Relaxed point defects in MoNb7N12 (Pm)

Each is one defect in a periodic cell, named by the atoms that it adds and removes. Nearby atoms may have rearranged, and its site needn't be the most stable one. Unless it was free, the lattice is the bulk crystal's, which may come from another functional.

One N vacancy (Mo4N47Nb28), relaxed in r2SCAN:
79
Lattice="8.1691 -5.9383 0.109 -16.3382 0 -0.2179 7.9619 0 -8.092" pbc="T T T"
Nb -1.789 0 -8.168
Nb -1.8 -2.965 -8.116
Nb 6.369 -2.973 -8.007
Nb 6.362 0 -8.001
N -3.341 -1.503 -7.812
N 4.828 -4.435 -7.703
N 4.813 -1.494 -7.686
N 12.982 -4.444 -7.577
N -0.466 -4.498 -7.091
N -0.507 -1.488 -7.128
N 7.662 -4.451 -7.019
N 7.703 -1.44 -6.982
Nb -4.567 -2.98 -6.717
N 1.556 -3 -6.666
N 1.558 0 -6.673
Nb 3.602 -2.958 -6.608
N 9.725 -2.938 -6.557
Nb -4.355 0 -6.627
Nb 3.629 0 -6.597
N -10.565 0 -5.966
N -2.372 -2.963 -5.862
N -2.379 0 -5.868
N 5.797 -2.975 -5.753
Mo -8.513 0 -5.666
Mo -0.29 -2.974 -5.6
Mo -0.279 0 -5.625
Mo 7.879 -2.964 -5.491
N -4.659 -4.454 -5.191
N -4.669 -1.471 -5.2
N 3.5 -4.468 -5.091
N 3.51 -1.484 -5.083
N -7.292 -1.455 -4.653
N 0.877 -4.483 -4.544
N 0.878 -1.491 -4.509
N 9.047 -4.447 -4.4
Nb -2.572 -4.45 -4.331
Nb -2.551 -1.494 -4.334
Nb 5.618 -4.445 -4.226
Nb 5.597 -1.488 -4.222
Nb -5.794 -2.968 -3.977
Nb -5.812 0 -3.965
Nb 2.375 -2.97 -3.868
Nb 2.35 0 -3.854
N -9.325 0 -3.809
N -1.125 -2.967 -3.724
N -1.12 0 -3.746
N 7.044 -2.971 -3.615
N -11.911 0 -3.228
N -3.726 -2.977 -3.118
N -3.708 0 -3.13
N 4.443 -2.961 -3.009
Nb -8.113 -1.479 -2.694
Nb 0.056 -4.459 -2.585
Nb 0.052 -1.472 -2.574
Nb 8.221 -4.466 -2.465
N -5.983 -1.481 -2.466
N -5.981 -4.464 -2.447
N 2.186 -4.457 -2.357
N 2.188 -1.475 -2.339
Nb -12.075 -1.48 -1.683
Nb -3.906 -4.459 -1.574
N -9.983 -1.488 -1.617
Nb -3.863 -1.471 -1.589
N -1.814 -4.45 -1.508
Nb 4.306 -4.468 -1.48
N -1.803 -1.485 -1.493
N 6.366 -4.453 -1.384
N -7.851 -2.951 -1.134
N -7.858 0 -1.126
N 0.318 -2.987 -1.025
N 0.317 0 -0.983
N -5.056 -2.957 -0.495
N -5.049 0 -0.494
N 3.113 -2.982 -0.386
N -13.318 0 -0.377
Nb -6.647 -4.399 -0.192
Nb -6.593 -1.476 -0.172
Nb 1.576 -4.463 -0.063
Nb 1.522 -1.54 -0.083
